Relaxed point defects in MoTe2As2 (P3m1)

Each is one defect in a periodic cell, named by the atoms that it adds and removes. Nearby atoms may have rearranged, and its site needn't be the most stable one. Unless it was free, the lattice is the bulk crystal's, which may come from another functional.

Mo in place of one As atom (As23Mo13Te24, charge -3), loosely relaxed in r2SCAN+rVV10:
60
Lattice="0 0 11.746 10.692 6.173 0 0 12.346 0" pbc="T T T"
Mo 1.761 3.078 0.122
Mo 5.335 3.079 0.106
Mo 0.009 6.195 0.097
Mo 3.572 6.18 0.098
Mo 7.16 6.174 0.123
Mo 8.93 9.249 0.117
Mo 1.786 9.283 0.116
Mo 5.371 9.254 0.097
Mo 3.546 12.332 0.12
Mo 7.139 12.349 0.097
Mo 8.925 15.46 0.124
Te 3.551 2.05 1.896
Te 5.352 5.142 1.887
Te 1.782 5.155 1.888
Te 0.01 8.25 1.901
Te 3.578 8.238 1.885
Te 7.15 8.227 1.903
Te 5.356 11.312 1.887
Te 8.923 11.324 1.885
Te 7.128 14.41 1.887
Te 0.003 1.943 1.959
Te 1.691 11.374 1.95
Te 9.037 17.561 1.981
Mo 10.631 6.16 4.198
As 1.817 3.186 5.024
As 1.823 9.19 5.015
As 8.865 9.341 5.022
As 3.657 12.335 5.016
As 7.022 6.158 5.052
As 8.839 15.356 5.051
As 5.334 3.09 5.204
As 5.361 9.232 5.198
As 10.666 12.375 5.205
As 3.539 6.178 5.258
As 7.11 12.335 5.257
As 1.562 0.906 5.918
As 10.687 16.693 5.944
As 9.094 7.094 5.952
As 0.003 4.075 6.442
As 3.528 10.315 6.431
As 7.166 4.139 6.475
As 3.534 4.092 6.571
As 1.763 7.247 6.561
As 5.348 7.2 6.588
As 7.145 10.265 6.563
As 5.297 13.368 6.565
As 8.9 13.39 6.591
Te 0.002 2.089 10.024
Te 1.813 11.301 10.017
Te 8.892 17.479 10.035
Te 3.539 2.043 10.078
Te 1.781 5.146 10.066
Te 5.361 5.141 10.072
Te 3.573 8.237 10.062
Te 7.156 8.219 10.062
Te 0.004 8.261 10.064
Te 5.348 11.314 10.065
Te 8.921 11.318 10.063
Te 7.132 14.417 10.071
Mo 0.016 12.351 11.741

Mo in place of one As atom (As23Mo13Te24, charge -2, atomic moments summing to 1 μB), loosely relaxed in r2SCAN+rVV10:
60
Lattice="0 0 11.746 10.692 6.173 0 0 12.346 0" pbc="T T T"
Mo 0 0 0.107
Mo 1.768 3.082 0.114
Mo 5.319 3.071 0.088
Mo 0.004 6.199 0.082
Mo 3.564 6.179 0.073
Mo 7.141 6.177 0.116
Mo 1.787 9.274 0.115
Mo 5.367 9.252 0.083
Mo 8.919 9.257 0.116
Mo 3.549 12.339 0.114
Mo 7.131 12.347 0.072
Mo 8.914 15.446 0.116
Te 3.545 2.048 1.898
Te 5.325 5.133 1.87
Te 1.78 5.171 1.874
Te 0.006 8.247 1.896
Te 3.587 8.221 1.875
Te 7.141 8.231 1.899
Te 5.366 11.306 1.873
Te 8.911 11.344 1.873
Te 7.105 14.393 1.871
Te 0.004 2.032 1.971
Te 8.934 5.158 1.975
Te 1.761 11.335 1.972
Mo 10.666 6.17 4.023
As 1.819 3.2 5.035
As 7.016 6.156 5.023
As 1.857 9.178 5.026
As 8.873 9.37 5.028
As 3.675 12.325 5.035
As 8.837 15.346 5.022
As 5.332 3.084 5.238
As 5.369 9.242 5.234
As 10.683 12.375 5.239
As 3.55 6.175 5.306
As 7.114 12.341 5.307
As 1.555 0.901 5.887
As 9.121 7.088 5.887
As 0.004 10.536 5.881
As 0.005 4.064 6.473
As 7.193 4.152 6.465
As 3.523 10.318 6.47
As 3.529 4.078 6.608
As 5.4 7.19 6.601
As 1.763 7.264 6.603
As 7.169 10.246 6.601
As 5.289 13.369 6.609
As 8.922 13.43 6.604
Te 1.771 5.141 10.047
Te 3.567 8.241 10.043
Te 5.337 11.312 10.048
Te 8.919 11.316 10.044
Te 3.527 2.037 10.059
Te 5.356 5.139 10.054
Te 8.911 5.146 10.067
Te 7.155 8.219 10.053
Te 10.687 8.224 10.066
Te 0.002 8.266 10.055
Te 1.773 11.319 10.064
Te 7.127 14.417 10.052

Mo in place of one Te atom (As24Mo13Te23, charge +2), relaxed in r2SCAN+rVV10:
60
Lattice="0 0 11.746 10.692 6.173 0 0 12.346 0" pbc="T T T"
Mo 1.622 2.997 0.041
Mo 0.009 0.19 0.056
Mo 5.317 3.1 0.087
Mo 3.563 6.149 0.085
Mo 7.08 6.146 0.062
Mo 0 6.223 0.063
Mo 9.079 9.174 0.06
Mo 1.761 9.29 0.079
Mo 5.384 9.279 0.082
Mo 3.601 12.327 0.062
Mo 7.141 12.316 0.083
Mo 8.941 15.454 0.079
Mo 0.02 2.066 1.679
Te 3.485 2.041 1.848
Te 1.729 5.09 1.845
Te 8.931 5.224 1.842
Te 7.211 8.205 1.844
Te 5.326 5.135 1.893
Te 3.569 8.242 1.855
Te 0.007 8.259 1.891
Te 5.364 11.316 1.89
Te 8.968 11.263 1.852
Te 1.76 11.395 1.852
Te 7.133 14.407 1.856
As 1.716 3.049 5.112
As 3.536 6.177 5.072
As 7.117 6.167 5.086
As 10.679 6.222 5.124
As 5.325 9.243 5.09
As 8.946 9.225 5.125
As 1.782 9.262 5.088
As 3.551 12.338 5.105
As 7.13 12.345 5.084
As 10.68 12.343 5.107
As 5.332 15.409 5.067
As 8.885 15.422 5.088
As 3.547 4.105 6.419
As 7.125 10.278 6.435
As 10.681 16.463 6.434
As 7.101 4.107 6.453
As 1.777 7.209 6.468
As 5.33 7.182 6.457
As 8.878 7.183 6.504
As 3.56 10.284 6.478
As 10.689 10.302 6.506
As 1.792 13.364 6.506
As 5.348 13.367 6.461
As 8.903 13.372 6.477
Te -0.001 2.06 9.793
Te 5.3 5.12 10.014
Te 1.761 5.168 10.028
Te 8.888 5.16 10.033
Te 7.132 8.208 10.033
Te 0 8.278 10.012
Te 1.803 11.331 10.025
Te 5.386 11.298 10.015
Te 8.929 11.33 10.028
Te 3.57 14.378 10.027
Te 3.569 8.238 10.065
Te 7.128 14.404 10.066

Mo in place of one Te atom (As24Mo13Te23, charge +1, atomic moments summing to 0.8 μB), loosely relaxed in r2SCAN+rVV10:
60
Lattice="0 0 11.746 10.692 6.173 0 0 12.346 0" pbc="T T T"
Mo 0.008 0.055 0.029
Mo 1.741 3.068 0.01
Mo 0.007 6.19 0.045
Mo 7.117 6.166 0.049
Mo 8.964 9.242 0.031
Mo 3.573 12.349 0.049
Mo 5.336 3.092 0.063
Mo 3.564 6.169 0.064
Mo 1.778 9.29 0.066
Mo 5.38 9.273 0.069
Mo 7.147 12.329 0.068
Mo 8.932 15.45 0.067
Mo 0.02 2.075 1.537
Te 3.506 2.056 1.844
Te 1.749 5.107 1.841
Te 8.933 5.203 1.844
Te 7.199 8.218 1.845
Te 5.341 5.142 1.858
Te 0.011 8.239 1.858
Te 3.575 8.244 1.852
Te 5.353 11.325 1.858
Te 8.958 11.28 1.852
Te 1.767 11.381 1.854
Te 7.133 14.408 1.851
As 1.734 3.059 5.131
As 3.536 6.161 5.112
As 7.11 6.163 5.117
As 10.673 6.195 5.135
As 5.327 9.241 5.112
As 8.921 9.231 5.134
As 1.768 9.254 5.117
As 3.545 12.335 5.127
As 7.118 12.338 5.114
As 10.674 12.337 5.132
As 5.322 15.417 5.108
As 8.885 15.425 5.112
As 3.545 4.102 6.481
As 7.104 4.104 6.487
As 1.771 7.199 6.499
As 5.326 7.185 6.489
As 8.886 7.187 6.516
As 3.557 10.277 6.498
As 7.116 10.275 6.475
As 10.68 10.287 6.519
As 1.777 13.363 6.517
As 5.339 13.366 6.492
As 8.896 13.373 6.499
As 10.675 16.456 6.479
Te 10.69 8.229 9.898
Te 5.322 5.133 10.016
Te 8.887 5.143 9.991
Te 1.775 5.179 9.982
Te 3.573 8.244 10.043
Te 7.117 8.216 9.993
Te 0.006 8.265 10.018
Te 1.807 11.318 9.985
Te 5.374 11.307 10.022
Te 8.921 11.343 9.988
Te 3.586 14.386 9.983
Te 7.135 14.403 10.042

Mo in place of one Te atom (As24Mo13Te23, charge -1, atomic moments summing to 0.8 μB), loosely relaxed in r2SCAN+rVV10:
60
Lattice="0 0 11.746 10.692 6.173 0 0 12.346 0" pbc="T T T"
Mo 7.138 6.217 0.026
Mo 5.307 9.169 0.019
Mo 3.585 12.4 0.015
Mo 5.402 15.344 0.011
Mo 2.087 3.033 0.128
Mo 8.624 9.264 0.14
Te 0.004 2.157 1.699
Te 0.005 8.258 1.702
Te 5.378 11.287 1.748
Te 5.329 5.11 1.754
Te 1.757 5.167 1.811
Te 8.957 5.184 1.765
Te 3.485 8.217 1.782
Te 1.768 11.353 1.756
Te 8.929 11.375 1.836
Te 7.217 14.399 1.775
Te 6.98 8.159 1.959
Te 3.741 14.322 1.962
As 8.892 9.237 5.022
As 1.782 3.062 5.052
As 7.12 6.106 5.124
As 3.534 6.164 5.113
As 5.293 9.247 5.107
As 7.116 12.348 5.128
As 10.682 18.489 5.105
As 1.762 9.239 5.213
As 3.544 12.299 5.161
As 10.677 12.352 5.152
As 5.372 15.418 5.159
As 8.892 15.41 5.236
As 8.908 7.216 6.447
As 10.678 10.227 6.43
As 7.128 10.251 6.44
As 1.751 1.041 6.481
As 3.542 4.096 6.471
As 5.345 7.179 6.473
As 5.333 13.348 6.525
As 7.11 4.111 6.597
As 1.78 7.157 6.558
As 3.571 10.263 6.573
As 8.893 13.321 6.569
As 10.686 16.48 6.574
Te 1.757 5.021 9.917
Te 8.936 5.285 9.931
Te 3.547 8.202 9.922
Te 7.098 8.203 9.944
Te 0.005 8.261 9.911
Te 8.932 11.205 9.897
Te 1.773 11.448 9.93
Te 3.618 14.377 9.923
Te 7.161 14.388 9.927
Te 5.351 5.116 10.018
Te 5.349 11.279 10.01
Mo 0.014 2.809 10.621
Mo 0.012 0.106 11.72
Mo 3.504 6.161 11.743
Mo 1.798 9.301 11.689
Mo 7.2 12.335 11.73
Mo 10.68 12.339 11.668
Mo 8.92 15.484 11.69

As in place of one Mo atom (As25Mo11Te24, charge -1), relaxed in r2SCAN+rVV10:
60
Lattice="0 0 11.746 10.692 6.173 0 0 12.346 0" pbc="T T T"
Mo 5.324 3.073 0.049
Mo 6.97 6.135 0.029
Mo 1.842 9.23 0.003
Mo 3.711 12.292 0.025
Mo 1.788 3.19 0.143
Mo 0.002 6.189 0.071
Mo 3.524 6.185 0.059
Mo 5.371 9.255 0.053
Mo 7.186 12.364 0.054
Mo 8.881 9.358 0.151
Te 8.762 5.179 1.799
Te 7.114 8.199 1.845
Te 3.564 8.257 1.846
Te 1.905 11.358 1.789
Te 3.56 14.368 1.832
Te 7.124 14.422 1.847
Te 10.682 14.469 1.809
Te 5.252 5.115 1.858
Te 1.765 5.223 1.905
Te 5.431 11.305 1.856
Te 8.926 11.394 1.913
Te 10.688 8.425 2.065
As 1.818 3.113 5.027
As 8.896 9.29 4.989
As 5.347 3.093 5.113
As 0.004 6.22 5.128
As 3.564 6.19 5.122
As 7.135 6.152 5.067
As 1.781 9.272 5.132
As 5.359 9.279 5.093
As 0.012 12.328 5.051
As 3.58 12.346 5.086
As 7.131 12.372 5.149
As 8.915 15.439 5.171
As 1.782 1.059 6.419
As 0.004 4.092 6.393
As 8.932 7.242 6.392
As 3.568 4.129 6.489
As 7.117 4.137 6.505
As 1.799 7.218 6.519
As 5.382 7.214 6.458
As 0.02 10.326 6.517
As 3.587 10.305 6.482
As 7.151 10.285 6.476
As 5.332 13.385 6.504
As 8.922 13.377 6.543
Te 8.641 5.09 9.839
Te 2.034 11.255 9.862
Te 1.743 5.141 10.023
Te 5.228 5.108 9.989
Te 3.607 8.204 9.986
Te 5.461 11.283 9.978
Te 8.947 11.304 10.021
Te 7.074 14.368 9.978
Te 10.683 14.4 9.983
Te 3.493 2.054 10.057
Te 7.183 8.232 10.05
Te 10.669 8.039 10.456
As 10.666 17.572 11.619
Mo 8.833 15.406 11.744

As in place of one Mo atom (As25Mo11Te24, charge -3), relaxed in r2SCAN+rVV10:
60
Lattice="0 0 11.746 10.692 6.173 0 0 12.346 0" pbc="T T T"
Mo 1.841 9.254 0.045
As 10.635 17.663 0.004
Mo 5.311 3.073 0.069
Mo 1.756 3.221 0.097
Mo 6.976 6.132 0.073
Mo 0.019 6.196 0.062
Mo 3.551 6.172 0.065
Mo 5.383 9.266 0.063
Mo 8.9 9.341 0.098
Mo 3.738 12.263 0.052
Mo 7.159 12.322 0.057
Mo 8.829 15.419 0.051
Te 3.588 8.236 1.846
Te 7.15 8.207 1.838
Te 3.506 14.363 1.809
Te 7.095 14.369 1.847
Te 10.686 14.454 1.828
Te 0 2.132 1.903
Te 5.262 5.105 1.885
Te 1.776 5.22 1.895
Te 1.949 11.298 1.898
Te 5.435 11.284 1.894
Te 8.938 11.362 1.883
Te 8.706 5.088 1.953
As 1.793 3.118 4.958
As 8.896 9.294 4.987
As 0.005 12.328 4.975
As 7.108 6.179 5.056
As 1.794 9.263 5.117
As 3.607 12.344 5.092
As 10.691 12.404 5.13
As 5.346 15.427 5.078
As 8.912 15.42 5.105
As 3.568 6.204 5.151
As 5.356 9.271 5.15
As 7.138 12.362 5.197
As 1.76 1.065 6.362
As 0.018 4.093 6.385
As 8.949 7.225 6.366
As 3.556 4.102 6.454
As 7.126 4.132 6.452
As 1.789 7.223 6.536
As 5.381 7.209 6.517
As 0.004 10.333 6.458
As 3.566 10.313 6.511
As 7.169 10.27 6.519
As 5.338 13.408 6.531
As 8.933 13.403 6.558
Te 8.681 5.094 9.89
Te 1.958 11.3 9.933
Te 5.269 5.101 9.999
Te 1.767 5.177 9.998
Te 3.602 8.221 10.016
Te 5.439 11.274 9.968
Te 8.948 11.317 10.007
Te 7.079 14.369 10.017
Te 10.681 14.429 10.023
Te 3.485 2.036 10.083
Te 7.178 8.206 10.064
Te 10.69 8.292 10.055

As in place of one Mo atom (As25Mo11Te24, charge -5), relaxed in r2SCAN+rVV10:
60
Lattice="0 0 11.746 10.692 6.173 0 0 12.346 0" pbc="T T T"
As 10.658 17.402 0.042
Mo 5.275 3.071 0.087
Mo 1.732 3.293 0.112
Mo 6.918 6.036 0.099
Mo 3.534 6.167 0.079
Mo 5.405 9.247 0.075
Mo 1.944 9.265 0.062
Mo 8.952 9.473 0.108
Mo 3.767 12.221 0.067
Mo 7.178 12.326 0.065
Mo 10.691 12.365 0.068
Mo 8.734 15.429 0.068
Te 3.46 1.997 1.79
Te 7.218 8.187 1.793
Te 10.691 14.486 1.796
Te 5.204 5.079 1.927
Te 1.753 5.261 1.931
Te 3.634 8.221 1.877
Te 10.683 8.315 1.888
Te 2.007 11.286 1.943
Te 5.477 11.258 1.908
Te 8.939 11.431 1.937
Te 7.055 14.359 1.877
Te 8.673 5.093 1.965
As 1.788 3.14 4.865
As 8.89 9.32 4.929
As 0.003 12.321 4.889
As 7.085 6.178 4.992
As 3.641 12.344 5.035
As 1.797 9.25 5.11
As 5.371 9.273 5.139
As 10.69 12.431 5.138
As 5.341 15.416 5.082
As 8.902 15.412 5.088
As 3.561 6.215 5.168
As 7.14 12.371 5.257
As 1.763 1.072 6.262
As 0.027 4.085 6.335
As 8.95 7.228 6.279
As 3.535 4.093 6.434
As 7.128 4.156 6.43
As -0.001 10.354 6.419
As 5.405 7.213 6.513
As 3.572 10.331 6.483
As 7.184 10.254 6.536
As 1.79 7.234 6.573
As 5.312 13.407 6.564
As 8.945 13.427 6.602
Te 8.644 5.104 9.923
Te 2.002 11.297 9.932
Te 5.221 5.074 9.991
Te 1.75 5.208 9.984
Te 3.637 8.205 10.007
Te 5.468 11.251 9.975
Te 8.943 11.373 9.964
Te 7.039 14.369 10.015
Te 3.439 2.018 10.127
Te 7.241 8.181 10.138
Te 10.685 8.304 10.095
Te 10.684 14.475 10.077

As in place of one Mo atom (As25Mo11Te24, charge -2, atomic moments summing to 0.8 μB), relaxed in r2SCAN+rVV10:
60
Lattice="0 0 11.746 10.692 6.173 0 0 12.346 0" pbc="T T T"
Mo 1.848 9.247 0.014
Mo 3.717 12.264 0.033
Mo 8.828 15.417 0.019
Mo 1.758 3.216 0.125
Mo 6.968 6.112 0.053
Mo 0.006 6.199 0.069
Mo 3.539 6.178 0.064
Mo 5.383 9.243 0.062
Mo 8.909 9.362 0.14
Mo 7.167 12.345 0.058
Mo 5.308 15.406 0.055
Te 3.574 8.245 1.844
Te 7.143 8.189 1.842
Te 3.522 14.354 1.817
Te 7.103 14.398 1.84
Te 10.686 14.472 1.811
Te 5.254 5.097 1.875
Te 8.754 5.122 1.879
Te 1.769 5.234 1.905
Te 1.915 11.312 1.854
Te 5.424 11.285 1.872
Te 8.927 11.395 1.906
Te 10.689 8.377 2.008
As 1.81 3.118 4.997
As 8.897 9.296 4.968
As 0.013 12.325 5.033
As 5.346 3.092 5.107
As 0.003 6.229 5.125
As 3.566 6.196 5.13
As 7.125 6.16 5.06
As 1.783 9.277 5.138
As 5.357 9.28 5.102
As 3.592 12.349 5.1
As 7.132 12.375 5.164
As 8.92 15.439 5.155
As 1.774 1.07 6.404
As 0.006 4.094 6.378
As 8.936 7.246 6.373
As 3.563 4.124 6.48
As 7.122 4.139 6.492
As 1.797 7.22 6.526
As 5.383 7.22 6.473
As 0.015 10.332 6.517
As 3.588 10.306 6.499
As 7.158 10.281 6.481
As 5.339 13.398 6.522
As 8.926 13.387 6.548
Te 8.656 5.081 9.844
Te 2.002 11.259 9.855
Te 5.244 5.096 9.989
Te 1.753 5.165 10.01
Te 3.615 8.205 10.001
Te 5.451 11.263 9.976
Te 8.944 11.313 10.017
Te 7.071 14.363 9.998
Te 10.681 14.417 10.003
Te 3.475 2.041 10.067
Te 7.199 8.213 10.068
Te 10.676 8.177 10.255
As 10.661 17.635 11.661

As in place of one Mo atom (As25Mo11Te24, charge -4, atomic moments summing to 0.9 μB), relaxed in r2SCAN+rVV10:
60
Lattice="0 0 11.746 10.692 6.173 0 0 12.346 0" pbc="T T T"
Mo 1.906 9.253 0.043
Mo 7.166 12.333 0.05
Mo 8.77 15.422 0.05
As 10.64 17.523 0.024
Mo 5.298 3.069 0.063
Mo 1.744 3.267 0.088
Mo 6.938 6.081 0.072
Mo 0.01 6.211 0.052
Mo 3.545 6.164 0.058
Mo 5.411 9.257 0.057
Mo 8.94 9.408 0.084
Mo 3.763 12.229 0.051
Te 3.628 8.223 1.848
Te 7.201 8.195 1.801
Te 3.482 14.348 1.783
Te 10.69 14.481 1.8
Te 5.229 5.085 1.895
Te 8.681 5.094 1.945
Te 1.762 5.245 1.901
Te 10.691 8.296 1.88
Te 1.98 11.29 1.904
Te 5.465 11.264 1.894
Te 8.946 11.395 1.891
Te 7.068 14.367 1.858
As 1.792 3.131 4.943
As 7.094 6.175 5.041
As 8.887 9.307 4.981
As 0.001 12.327 4.953
As 1.791 9.256 5.132
As 3.612 12.347 5.084
As 10.686 12.419 5.143
As 5.338 15.426 5.1
As 8.906 15.415 5.121
As 3.563 6.208 5.176
As 5.357 9.269 5.159
As 7.134 12.367 5.229
As 1.755 1.07 6.341
As 8.944 7.225 6.343
As 0.017 4.095 6.381
As 3.544 4.101 6.47
As 7.123 4.145 6.464
As 5.39 7.209 6.532
As 0 10.347 6.462
As 3.565 10.321 6.515
As 7.167 10.267 6.54
As 1.785 7.224 6.569
As 5.322 13.405 6.557
As 8.932 13.406 6.592
Te 8.668 5.106 9.904
Te 1.974 11.298 9.934
Te -0.001 2.134 10.04
Te 5.239 5.081 9.979
Te 1.755 5.203 9.977
Te 3.637 8.212 10.002
Te 5.462 11.254 9.959
Te 8.95 11.355 9.977
Te 7.056 14.371 9.997
Te 10.685 14.466 10.04
Te 3.463 2.019 10.097
Te 7.221 8.19 10.087

Te in place of one Mo atom (As24Mo11Te25, charge -2), relaxed in r2SCAN+rVV10:
60
Lattice="0 0 11.746 10.692 6.173 0 0 12.346 0" pbc="T T T"
Te 10.097 5.848 0.033
Mo 3.577 6.256 0.048
Mo 5.375 9.234 0.048
Mo 7.197 12.304 0.049
Mo 10.677 12.397 0.047
Mo 5.257 3.043 0.065
Mo 1.823 3.208 0.063
Mo 7.136 6.001 0.058
Mo 1.971 9.19 0.058
Mo 8.945 9.462 0.054
Mo 3.691 12.326 0.068
Mo 8.773 15.527 0.06
Te 0.01 2.203 1.846
Te 5.267 5.115 1.834
Te 1.788 5.247 1.846
Te 7.232 8.187 1.77
Te 0.016 8.344 1.776
Te 1.912 11.256 1.846
Te 7.058 14.352 1.826
Te 3.5 2.026 1.855
Te 3.665 8.229 1.908
Te 5.427 11.276 1.856
Te 8.956 11.409 1.907
Te 8.553 4.937 2.247
As 0.005 0.002 4.947
As 1.794 3.136 5.031
As 3.615 12.335 5.023
As 5.332 15.421 5.026
As 7.093 6.208 5.09
As 1.818 9.232 5.07
As 8.912 9.3 5.091
As 8.921 15.381 5.083
As 0.013 6.209 5.192
As 3.58 6.201 5.201
As 5.391 9.247 5.186
As 7.164 12.341 5.205
As 1.788 13.373 6.343
As 8.964 7.195 6.402
As 0.028 10.328 6.39
As 7.118 16.451 6.396
As 0.037 4.094 6.485
As 3.587 4.084 6.477
As 3.563 10.323 6.465
As 5.333 13.404 6.478
As 1.8 7.24 6.565
As 5.38 7.206 6.585
As 7.169 10.277 6.571
As 8.935 13.401 6.586
Te 8.566 17.287 9.624
Te 3.651 8.238 9.941
Te 8.955 11.398 9.939
Te 3.501 2.022 10.021
Te 0.018 2.194 10.021
Te 5.274 5.101 10.028
Te 1.788 5.228 10.008
Te 1.91 11.267 10.028
Te 5.408 11.284 10.003
Te 7.052 14.364 10.038
Te 7.234 8.182 10.084
Te 0.013 8.353 10.082

Te in place of one Mo atom (As24Mo11Te25, charge -4), loosely relaxed in r2SCAN+rVV10:
60
Lattice="0 0 11.746 10.692 6.173 0 0 12.346 0" pbc="T T T"
Te 10.068 5.818 0.027
Mo 5.225 3.043 0.073
Mo 1.78 3.244 0.075
Mo 7.127 5.936 0.062
Mo 3.625 6.286 0.052
Mo 2.093 9.114 0.067
Mo 5.358 9.233 0.053
Mo 8.973 9.604 0.063
Mo 3.739 12.275 0.077
Mo 7.228 12.286 0.055
Mo 10.644 12.414 0.052
Mo 8.728 15.563 0.065
Te 7.279 8.184 1.711
Te 0.025 8.394 1.734
Te 3.455 2.005 1.836
Te 1.795 5.293 1.847
Te 10.674 8.392 1.834
Te 1.937 11.21 1.827
Te 7.034 14.343 1.821
Te 5.256 5.098 1.853
Te 5.467 11.258 1.888
Te 3.735 8.207 1.969
Te 8.974 11.474 1.974
Te 8.531 4.928 2.284
As 0.006 12.346 4.867
As 1.789 3.152 4.992
As 7.067 6.216 5.019
As 3.624 12.324 4.995
As 5.303 15.404 5.015
As 8.907 15.356 5.017
As 1.823 9.207 5.073
As 8.894 9.317 5.076
As 0.015 6.216 5.225
As 5.391 9.249 5.208
As 3.562 6.203 5.253
As 7.157 12.332 5.261
As 1.774 1.026 6.286
As 7.118 4.11 6.331
As 8.954 7.177 6.332
As 0.001 10.329 6.326
As 0.036 4.076 6.481
As 3.571 4.064 6.492
As 3.55 10.333 6.468
As 5.308 13.404 6.499
As 5.403 7.2 6.598
As 1.794 7.25 6.63
As 7.177 10.262 6.621
As 8.938 13.428 6.608
Te 8.54 4.932 9.6
Te 3.708 8.214 9.891
Te 8.963 11.453 9.885
Te 5.26 5.08 10.018
Te 1.789 5.263 10.017
Te 5.438 11.271 9.982
Te 3.451 2.001 10.055
Te 7.278 8.179 10.148
Te 0.021 8.398 10.131
Te 10.681 8.388 10.05
Te 1.934 11.219 10.065
Te 7.024 14.356 10.056

Te in place of one Mo atom (As24Mo11Te25, charge -3, atomic moments summing to 1 μB), relaxed in r2SCAN+rVV10:
60
Lattice="0 0 11.746 10.692 6.173 0 0 12.346 0" pbc="T T T"
Te 10.075 5.822 0.036
Mo 3.6 6.262 0.049
Mo 5.388 9.232 0.047
Mo 7.206 12.305 0.049
Mo 10.675 12.42 0.048
Mo 5.235 3.039 0.068
Mo 1.797 3.228 0.071
Mo 7.132 5.959 0.063
Mo 2.057 9.153 0.06
Mo 8.971 9.548 0.058
Mo 3.713 12.294 0.071
Mo 8.741 15.553 0.064
Te 7.271 8.183 1.737
Te 0.027 8.384 1.749
Te 3.474 2.011 1.844
Te 0.002 2.206 1.846
Te 5.259 5.1 1.845
Te 1.791 5.273 1.847
Te 1.923 11.238 1.839
Te 7.041 14.349 1.826
Te 3.717 8.215 1.938
Te 5.452 11.263 1.863
Te 8.97 11.456 1.936
Te 8.529 4.926 2.276
As 0.003 12.345 4.874
As 1.786 3.148 5.004
As 7.067 6.212 5.04
As 3.62 12.324 5.007
As 5.313 15.411 5.016
As 8.908 15.359 5.039
As 1.822 9.213 5.077
As 8.895 9.315 5.082
As 0.012 6.215 5.229
As 3.566 6.204 5.242
As 5.389 9.248 5.219
As 7.16 12.332 5.249
As 1.77 1.023 6.295
As 8.958 7.178 6.341
As 0.006 10.335 6.339
As 7.117 4.109 6.351
As 0.034 4.075 6.486
As 3.575 4.067 6.484
As 3.548 10.332 6.479
As 5.313 13.406 6.49
As 1.792 7.246 6.614
As 5.396 7.195 6.602
As 7.173 10.265 6.613
As 8.931 13.422 6.61
Te 8.545 4.935 9.61
Te 3.697 8.224 9.915
Te 8.966 11.438 9.915
Te 3.47 2.008 10.039
Te 0.009 2.197 10.035
Te 5.268 5.086 10.022
Te 1.789 5.246 10.014
Te 1.916 11.25 10.044
Te 5.427 11.276 9.995
Te 7.033 14.366 10.043
Te 7.275 8.174 10.118
Te 0.022 8.393 10.11

Te in place of one As atom (As23Mo12Te25, charge -1), relaxed in r2SCAN+rVV10:
60
Lattice="0 0 11.746 10.692 6.173 0 0 12.346 0" pbc="T T T"
Mo 5.364 3.111 0.041
Mo 0.005 6.18 0.045
Mo 3.576 6.179 0.039
Mo 7.14 6.181 0.048
Mo 1.785 9.257 0.038
Mo 5.348 9.28 0.03
Mo 3.598 12.343 0.036
Mo 7.135 12.357 0.024
Mo 8.926 15.446 0.032
Mo 0.002 0.033 0.055
Mo 1.765 3.092 0.058
Mo 8.893 9.287 0.096
Te 1.788 5.15 1.84
Te 5.35 5.154 1.833
Te 8.925 5.153 1.839
Te 0.005 8.24 1.828
Te 3.568 8.24 1.829
Te 7.11 8.235 1.849
Te 1.798 11.322 1.824
Te 5.373 11.322 1.82
Te 3.579 14.409 1.827
Te 7.137 14.417 1.823
Te 10.689 8.242 1.872
Te 8.909 11.351 1.851
As 3.72 12.2 4.691
As 5.293 3.098 5.095
As 7.091 6.143 5.106
As 3.546 6.188 5.127
As 5.325 9.217 5.099
As 1.74 9.262 5.094
As 7.104 12.357 5.086
As 10.664 12.37 5.118
As 8.884 15.409 5.118
As 8.899 9.252 5.171
As 1.762 3.052 5.316
As 0.043 12.359 5.307
As 3.561 10.395 6.322
As 5.192 13.296 6.316
As 3.598 4.17 6.537
As 1.772 7.224 6.485
As 5.352 7.163 6.513
As 8.817 7.182 6.537
As 7.074 10.306 6.471
As 8.895 13.369 6.501
As 7.1 16.435 6.478
As 10.664 16.391 6.531
As 10.647 10.354 6.554
Te 1.655 1.107 7.056
Te 3.571 2.079 10.021
Te 1.785 5.143 10.006
Te 5.36 5.161 10
Te 8.924 5.165 10.001
Te 0.004 8.228 9.994
Te 3.569 8.238 9.988
Te 7.136 8.247 10.015
Te 1.78 11.322 10.016
Te 5.357 11.325 9.97
Te 8.913 11.318 10.007
Te 7.134 14.418 9.985
Te 10.644 8.271 10.052

Te in place of one As atom (As23Mo12Te25, charge -3), loosely relaxed in r2SCAN+rVV10:
60
Lattice="0 0 11.746 10.692 6.173 0 0 12.346 0" pbc="T T T"
Mo 3.552 6.144 0.029
Mo 0.004 6.156 0.032
Mo 7.115 6.17 0.023
Mo 5.338 9.264 0.039
Mo 0.008 12.345 0.029
Mo 7.1 12.343 0.031
Mo 8.903 15.414 0.023
Mo 1.72 3.109 0.057
Mo 1.751 9.222 0.083
Mo 8.867 9.243 0.079
Mo 3.556 12.276 0.061
Mo 5.376 15.445 0.066
Te 3.545 2.046 1.817
Te 5.343 5.149 1.837
Te 1.768 5.15 1.846
Te 3.556 8.208 1.834
Te 7.1 8.206 1.842
Te 5.347 11.3 1.85
Te 8.894 11.313 1.829
Te 7.133 14.393 1.839
Te 10.658 14.38 1.842
Te 8.908 17.484 1.811
Te 10.66 8.212 1.85
Te 1.753 11.293 1.853
As 3.555 12.24 4.746
As 1.667 3.172 4.791
As 5.321 3.092 5.039
As 7.161 12.384 5.042
As 3.591 6.186 5.065
As 5.379 9.215 5.068
As 8.898 9.243 5.143
As 1.743 9.262 5.121
As 10.655 12.401 5.116
As 7.2 6.174 5.181
As 8.935 15.517 5.178
As 0.48 0.292 5.487
As 3.417 4.031 6.3
As 3.602 10.369 6.315
As 5.195 13.295 6.259
As 0.07 4.121 6.375
As 7.113 10.335 6.434
As 7.077 4.097 6.505
As 1.813 7.196 6.454
As 5.377 7.19 6.494
As 8.887 13.434 6.506
As 8.958 7.245 6.583
As 0.057 10.324 6.571
Te 1.997 13.497 7.476
Te 1.767 5.122 9.974
Te 5.331 5.126 9.988
Te 3.539 8.225 10.011
Te 7.106 8.233 9.995
Te 10.649 8.236 10.002
Te 1.773 11.267 10.003
Te 5.323 11.306 9.979
Te 8.891 11.292 10.007
Te 7.108 14.391 9.989
Te 10.687 14.38 9.993
Te 8.909 17.484 9.989
Te 3.555 14.392 10.08
